Relaxed structures from a DFT study of the reaction SiH2Cl2(g) → SiH2Cl* + Cl* (dissociative adsorption; SiH2Cl goes to the Ge atom and Cl to the Si atom) at the two atoms of one dimer (bare Ge and bare Si) on otherwise H-covered Ge(001)-2×1

They can include metastable forms and reference structures, such as a clean host or a free molecule. Learned potentials proposed many of the starting structures, and made any amorphous part.

A slab (Cl2Ge111H48Si2), relaxed in r2SCAN+rVV10 with the first 64 atoms held:
163
Lattice="16.001 0 0 0 16.001 0 0 0 27.5" pbc="T T F"
H 2 0.829 6
H 6 0.829 6
H 10.001 0.829 6
H 14.001 0.829 6
H 2 3.171 6
H 6 3.171 6
H 10.001 3.171 6
H 14.001 3.171 6
H 2 4.829 6
H 6 4.829 6
H 10.001 4.829 6
H 14.001 4.829 6
H 2 7.171 6
H 6 7.171 6
H 10.001 7.171 6
H 14.001 7.171 6
H 2 8.83 6
H 6 8.83 6
H 10.001 8.83 6
H 14.001 8.83 6
H 2 11.172 6
H 6 11.172 6
H 10.001 11.172 6
H 14.001 11.172 6
H 2 12.83 6
H 6 12.83 6
H 10.001 12.83 6
H 14.001 12.83 6
H 2 15.172 6
H 6 15.172 6
H 10.001 15.172 6
H 14.001 15.172 6
Ge 2 2 7
Ge 6 2 7
Ge 10.001 2 7
Ge 14.001 2 7
Ge 2 6 7
Ge 6 6 7
Ge 10.001 6 7
Ge 14.001 6 7
Ge 2 10.001 7
Ge 6 10.001 7
Ge 10.001 10.001 7
Ge 14.001 10.001 7
Ge 2 14.001 7
Ge 6 14.001 7
Ge 10.001 14.001 7
Ge 14.001 14.001 7
Ge 0 2 8.414
Ge 4 2 8.414
Ge 8.001 2 8.414
Ge 12.001 2 8.414
Ge 0 6 8.414
Ge 4 6 8.414
Ge 8.001 6 8.414
Ge 12.001 6 8.414
Ge 0 10.001 8.414
Ge 4 10.001 8.414
Ge 8.001 10.001 8.414
Ge 12.001 10.001 8.414
Ge 0 14.001 8.414
Ge 4 14.001 8.414
Ge 8.001 14.001 8.414
Ge 12.001 14.001 8.414
Ge 4.032 0 9.824
Ge 7.971 0 9.824
Ge 12.033 0 9.824
Ge 15.969 0 9.824
Ge 4.028 3.998 9.819
Ge 7.972 4 9.822
Ge 12.037 3.999 9.821
Ge 15.969 4.001 9.824
Ge 4.028 8.001 9.822
Ge 7.968 8 9.82
Ge 12.035 8.001 9.824
Ge 15.97 8 9.823
Ge 4.026 12.002 9.82
Ge 7.967 12.002 9.819
Ge 12.035 12.001 9.823
Ge 15.968 12.001 9.824
Ge 2 3.999 11.149
Ge 10.007 3.997 11.146
Ge 10 8.002 11.145
Ge 10 12.008 11.142
Ge 10.002 0.001 11.153
Ge 1.999 8.001 11.152
Ge 1.997 11.999 11.151
Ge 2 15.999 11.151
Ge 6.002 -0.001 11.322
Ge 14.001 0 11.325
Ge 5.999 3.991 11.31
Ge 14.002 4.004 11.327
Ge 5.999 8.001 11.315
Ge 14.004 8.002 11.324
Ge 5.996 12.009 11.311
Ge 14.002 11.997 11.327
Ge 2.001 1.999 12.513
Ge 10.004 2.002 12.517
Ge 2.002 5.998 12.511
Ge 10.012 6.002 12.508
Ge 1.994 10 12.517
Ge 9.996 10.007 12.502
Ge 1.999 13.999 12.514
Ge 10.001 14.001 12.515
Ge 6.001 1.999 12.783
Ge 14.003 2.002 12.787
Ge 5.989 5.991 12.761
Ge 14.008 6.006 12.792
Ge 5.986 10.01 12.765
Ge 14.007 9.996 12.793
Ge 6 14 12.785
Ge 14.003 13.999 12.787
Ge 8.103 5.962 14.041
Ge 0.121 2 14.076
Ge 3.883 1.999 14.072
Ge 8.119 2.001 14.074
Ge 11.885 2.007 14.079
Ge 0.128 6.003 14.081
Ge 3.888 5.995 14.065
Ge 11.888 6.021 14.088
Ge 0.122 9.993 14.092
Ge 3.883 10.004 14.067
Ge 8.098 10.039 14.051
Ge 11.878 9.986 14.065
Ge 0.12 13.996 14.077
Ge 3.881 13.998 14.073
Ge 8.119 14 14.074
Ge 11.883 13.993 14.076
Ge 8.789 7.996 15.212
Ge 3.25 -0.001 15.333
Ge 8.753 0 15.334
Ge 11.249 -0.001 15.335
Ge 0.758 4 15.336
Ge 3.254 3.999 15.333
Ge 8.752 3.998 15.342
Ge 11.246 4.012 15.344
Ge 0.789 7.994 15.342
Ge 3.277 7.998 15.322
Si 11.242 8.012 15.28
Ge 0.754 11.998 15.344
Ge 3.25 11.999 15.337
Ge 8.757 12.006 15.345
Ge 11.251 11.988 15.338
Ge 0.754 15.999 15.335
H 0.22 -0.001 16.777
H 3.787 0 16.774
H 8.217 0 16.776
H 11.782 -0.001 16.778
H 0.225 4.001 16.779
H 3.793 4.003 16.773
H 8.204 4.017 16.776
H 11.777 4.014 16.787
H 0.315 7.972 16.799
H 3.819 7.998 16.76
H 0.219 12.001 16.786
H 3.794 11.997 16.775
H 8.209 11.99 16.78
H 11.791 11.989 16.777
Cl 8.116 7.956 17.312
Si 11.738 8.234 17.547
Cl 13.729 8.785 17.711
H 10.939 9.328 18.144
H 11.551 6.983 18.319

A slab (Cl2Ge111H48Si2), relaxed in r2SCAN+rVV10 with the first 64 atoms held:
163
Lattice="16.001 0 0 0 16.001 0 0 0 27.5" pbc="T T F"
H 2 0.829 6
H 6 0.829 6
H 10.001 0.829 6
H 14.001 0.829 6
H 2 3.171 6
H 6 3.171 6
H 10.001 3.171 6
H 14.001 3.171 6
H 2 4.829 6
H 6 4.829 6
H 10.001 4.829 6
H 14.001 4.829 6
H 2 7.171 6
H 6 7.171 6
H 10.001 7.171 6
H 14.001 7.171 6
H 2 8.83 6
H 6 8.83 6
H 10.001 8.83 6
H 14.001 8.83 6
H 2 11.172 6
H 6 11.172 6
H 10.001 11.172 6
H 14.001 11.172 6
H 2 12.83 6
H 6 12.83 6
H 10.001 12.83 6
H 14.001 12.83 6
H 2 15.172 6
H 6 15.172 6
H 10.001 15.172 6
H 14.001 15.172 6
Ge 2 2 7
Ge 6 2 7
Ge 10.001 2 7
Ge 14.001 2 7
Ge 2 6 7
Ge 6 6 7
Ge 10.001 6 7
Ge 14.001 6 7
Ge 2 10.001 7
Ge 6 10.001 7
Ge 10.001 10.001 7
Ge 14.001 10.001 7
Ge 2 14.001 7
Ge 6 14.001 7
Ge 10.001 14.001 7
Ge 14.001 14.001 7
Ge 0 2 8.414
Ge 4 2 8.414
Ge 8.001 2 8.414
Ge 12.001 2 8.414
Ge 0 6 8.414
Ge 4 6 8.414
Ge 8.001 6 8.414
Ge 12.001 6 8.414
Ge 0 10.001 8.414
Ge 4 10.001 8.414
Ge 8.001 10.001 8.414
Ge 12.001 10.001 8.414
Ge 0 14.001 8.414
Ge 4 14.001 8.414
Ge 8.001 14.001 8.414
Ge 12.001 14.001 8.414
Ge 4.029 0 9.821
Ge 7.966 -0.001 9.822
Ge 12.03 0 9.823
Ge 15.969 0 9.824
Ge 4.04 4.002 9.826
Ge 7.974 4.003 9.826
Ge 12.039 4 9.82
Ge 15.975 4.001 9.822
Ge 4.033 8 9.823
Ge 7.955 7.999 9.82
Ge 12.026 8 9.822
Ge 15.973 8 9.821
Ge 4.036 11.998 9.827
Ge 7.965 12.002 9.82
Ge 12.037 12.002 9.819
Ge 15.973 12.001 9.822
Ge 9.998 0 11.148
Ge 2.005 3.999 11.148
Ge 10.014 4.002 11.149
Ge 9.988 8.004 11.142
Ge 10.003 12.015 11.135
Ge 1.999 -0.001 11.15
Ge 2 8.001 11.15
Ge 2.001 11.998 11.15
Ge 5.996 -0.001 11.319
Ge 6.008 4.01 11.333
Ge 14.005 3.997 11.319
Ge 5.993 8 11.331
Ge 13.999 8 11.311
Ge 6.005 11.992 11.331
Ge 14.003 12.003 11.319
Ge 13.998 15.998 11.322
Ge 2 2 12.513
Ge 9.994 2 12.508
Ge 2.003 5.999 12.511
Ge 9.96 6.011 12.521
Ge 1.995 9.999 12.516
Ge 9.95 10.011 12.492
Ge 1.999 13.999 12.513
Ge 9.996 14.002 12.512
Ge 5.999 1.999 12.78
Ge 14.002 1.999 12.783
Ge 6.019 6.008 12.807
Ge 14.011 6.005 12.774
Ge 6.017 9.993 12.804
Ge 14.007 9.994 12.772
Ge 5.999 14 12.781
Ge 13.999 13.998 12.787
Ge 11.877 10.007 14.043
Ge 0.118 1.998 14.073
Ge 3.882 2 14.073
Ge 8.113 2.003 14.07
Ge 11.878 1.994 14.062
Ge 0.123 6 14.074
Ge 3.886 6 14.069
Ge 11.901 5.99 14.092
Ge 8.125 6.095 14.137
Ge 8.127 9.909 14.122
Ge 0.114 9.998 14.083
Ge 3.883 9.999 14.068
Ge 0.117 13.999 14.073
Ge 3.881 13.998 14.072
Ge 8.113 13.993 14.071
Ge 11.877 13.986 14.074
Si 10.899 8.005 14.88
Ge 0.752 3.998 15.335
Ge 3.249 4.002 15.333
Ge 8.71 4.024 15.319
Ge 11.203 3.984 15.325
Ge 0.763 7.997 15.337
Ge 3.254 7.999 15.33
Ge 0.75 12.001 15.338
Ge 3.246 11.996 15.333
Ge 8.712 11.971 15.317
Ge 11.206 11.986 15.329
Ge 0.752 15.999 15.334
Ge 3.248 15.999 15.332
Ge 8.746 15.999 15.328
Ge 11.242 15.995 15.331
Ge 8.616 8.007 15.706
H 14.004 6.16 16.452
H 0.215 -0.001 16.775
H 3.781 0 16.775
H 8.215 0 16.772
H 11.779 0.003 16.773
H 0.211 4.005 16.777
H 3.781 4.002 16.776
H 8.221 3.983 16.778
H 11.776 3.99 16.755
H 0.247 7.987 16.786
H 3.784 8 16.774
H 11.779 11.947 16.756
H 0.213 12.001 16.78
H 3.781 11.999 16.775
H 8.214 12.006 16.772
Cl 13.206 8.776 17.364
Si 13.413 6.755 17.666
H 12.079 6.221 17.984
Cl 14.666 6.415 19.235

A slab (Cl2Ge111H48Si2), relaxed in r2SCAN+rVV10 with the first 64 atoms held:
163
Lattice="16.001 0 0 0 16.001 0 0 0 27.5" pbc="T T F"
H 2 0.829 6
H 6 0.829 6
H 10.001 0.829 6
H 14.001 0.829 6
H 2 3.171 6
H 6 3.171 6
H 10.001 3.171 6
H 14.001 3.171 6
H 2 4.829 6
H 6 4.829 6
H 10.001 4.829 6
H 14.001 4.829 6
H 2 7.171 6
H 6 7.171 6
H 10.001 7.171 6
H 14.001 7.171 6
H 2 8.83 6
H 6 8.83 6
H 10.001 8.83 6
H 14.001 8.83 6
H 2 11.172 6
H 6 11.172 6
H 10.001 11.172 6
H 14.001 11.172 6
H 2 12.83 6
H 6 12.83 6
H 10.001 12.83 6
H 14.001 12.83 6
H 2 15.172 6
H 6 15.172 6
H 10.001 15.172 6
H 14.001 15.172 6
Ge 2 2 7
Ge 6 2 7
Ge 10.001 2 7
Ge 14.001 2 7
Ge 2 6 7
Ge 6 6 7
Ge 10.001 6 7
Ge 14.001 6 7
Ge 2 10.001 7
Ge 6 10.001 7
Ge 10.001 10.001 7
Ge 14.001 10.001 7
Ge 2 14.001 7
Ge 6 14.001 7
Ge 10.001 14.001 7
Ge 14.001 14.001 7
Ge 0 2 8.414
Ge 4 2 8.414
Ge 8.001 2 8.414
Ge 12.001 2 8.414
Ge 0 6 8.414
Ge 4 6 8.414
Ge 8.001 6 8.414
Ge 12.001 6 8.414
Ge 0 10.001 8.414
Ge 4 10.001 8.414
Ge 8.001 10.001 8.414
Ge 12.001 10.001 8.414
Ge 0 14.001 8.414
Ge 4 14.001 8.414
Ge 8.001 14.001 8.414
Ge 12.001 14.001 8.414
Ge 4.029 -0.001 9.82
Ge 7.967 0 9.822
Ge 12.031 -0.001 9.821
Ge 15.968 0 9.824
Ge 4.038 4.003 9.826
Ge 7.971 4.003 9.826
Ge 12.037 4 9.819
Ge 15.975 4.001 9.823
Ge 4.033 8 9.824
Ge 7.956 8 9.823
Ge 12.024 7.999 9.824
Ge 15.972 8 9.822
Ge 4.037 11.999 9.825
Ge 7.969 11.999 9.823
Ge 12.039 12.003 9.816
Ge 15.974 12.001 9.822
Ge 1.999 0 11.149
Ge 10.011 3.998 11.146
Ge 9.987 7.997 11.15
Ge 2.003 12.001 11.148
Ge 10.011 12.009 11.139
Ge 10 15.999 11.146
Ge 2.005 4.002 11.151
Ge 2.001 7.999 11.151
Ge 5.995 0 11.316
Ge 13.997 0 11.322
Ge 6.004 4.012 11.334
Ge 14.003 3.996 11.318
Ge 5.992 7.998 11.333
Ge 13.997 7.999 11.313
Ge 6.003 11.992 11.33
Ge 14.003 12.006 11.316
Ge 2 2.001 12.512
Ge 10.001 1.997 12.504
Ge 2.003 6.001 12.518
Ge 9.954 6 12.525
Ge 1.998 10.001 12.51
Ge 9.96 10.004 12.504
Ge 1.999 14.001 12.512
Ge 9.995 14.001 12.51
Ge 5.996 1.999 12.776
Ge 13.998 2 12.785
Ge 6.014 6.008 12.815
Ge 14.005 6.002 12.773
Ge 6.01 9.994 12.801
Ge 14.006 9.999 12.769
Ge 5.997 14.002 12.778
Ge 13.998 14 12.786
Ge 0.117 2 14.07
Ge 3.881 2.001 14.072
Ge 8.115 2.002 14.054
Ge 11.877 2.005 14.071
Ge 0.116 6 14.073
Ge 3.882 6.004 14.085
Ge 11.896 5.985 14.091
Ge 8.117 6.082 14.146
Ge 8.122 9.918 14.113
Ge 0.115 10.003 14.07
Ge 3.879 9.998 14.07
Ge 11.895 10.012 14.078
Ge 0.117 14.002 14.071
Ge 3.881 14.001 14.071
Ge 8.111 13.997 14.068
Ge 11.875 13.995 14.072
Si 10.901 8.001 14.864
Ge 0.751 0 15.332
Ge 3.247 0 15.332
Ge 8.742 0.003 15.322
Ge 11.238 0 15.331
Ge 0.749 3.998 15.333
Ge 3.244 3.999 15.337
Ge 8.705 4.006 15.321
Ge 11.196 3.992 15.342
Ge 0.742 8.002 15.332
Ge 3.235 8.006 15.339
Ge 0.75 12.002 15.332
Ge 3.246 11.999 15.331
Ge 8.706 11.976 15.314
Ge 11.199 12.002 15.335
Ge 8.625 8.015 15.67
H 0.214 -0.001 16.774
H 3.781 0 16.775
H 8.208 0.007 16.765
H 11.771 0 16.775
H 8.207 3.911 16.769
H 0.209 3.997 16.774
H 3.768 3.986 16.783
H 11.762 4.016 16.773
H 0.199 8.004 16.771
H 3.753 8.023 16.786
H 0.211 11.999 16.773
H 3.779 12 16.774
H 8.206 12.005 16.77
H 11.762 11.974 16.766
Cl 6.07 6.001 17.715
Cl 9.237 5.955 18.858
H 7.477 8.243 18.859
Si 7.384 6.79 19.072
H 6.892 6.441 20.416
